Crystal record: SrCaAu2F8 (I422)

SrCaAu2F8 was built from CaAgF4 (I4/mcm; itself a constructed crystal) by replacing 50% of the Ca by Sr in an ordered pattern, then replacing Ag by Au.

The geometry is from r2SCAN (VASP, 520 eV cutoff) under symmetry constraints. Values from PBEsol (GPAW) and the machine-learned potential SevenNet-0 follow a separate relaxation.

Computing times, on virtual CPUs of a shared AMD EPYC server
Method | k-points | One run
r2SCAN (VASP) | 8×8×8 | not given
r2SCAN (GPAW) | 8×8×8 | 7 min on 8 CPUs
PBEsol (GPAW) | 8×8×8 | 2.6 min on 8 CPUs
OFR2 (VASP) | 8×8×8 | not given
HSE06 (VASP) | 5×5×5 | not given
SevenNet-0 | n/a | under 1 s on 1 CPU
One run is the wall time to compute the 12-atom cell from scratch, at fixed geometry with those k-points, plus any analysis of its bands, orbitals and charges, which differs between methods.

The density of states is a broadened average over interpolated bands, and can be 20% or more from the value at the Fermi level itself. A review of the runs doubts the band gap and density of states, as a missing or small moment may come from starting with too little spin, or none.

data_SrCaAu2F8
_symmetry_space_group_name_H-M 'I422'
_symmetry_Int_Tables_number 97
_cell_length_a 5.699
_cell_length_b 5.699
_cell_length_c 11.086
_cell_angle_alpha 90
_cell_angle_beta 90
_cell_angle_gamma 90
loop_
_atom_site_label
_atom_site_fract_x
_atom_site_fract_y
_atom_site_fract_z
F1 0.1909 0.3265 0.1125
Sr1 0 0 0
Ca1 0 0 0.5
Au1 0 0.5 0.25

At 0 K, SevenNet-0 finds no imaginary vibration at the zone centre.

Property | r2SCAN | PBEsol | SevenNet-0
Formation energy (eV/atom) | −2.588 | −2.313 | −2.382
Volume per atom (Å³) | 15.00 | 14.96 | 15.69
Bulk modulus (GPa) | n/a | n/a | 64
Density of states within 0.4 eV of E_F (states/eV per atom) | 0.44 | 0.43 | n/a

It has no band gap in r2SCAN, and the states at the Fermi level are mainly Au d and F p.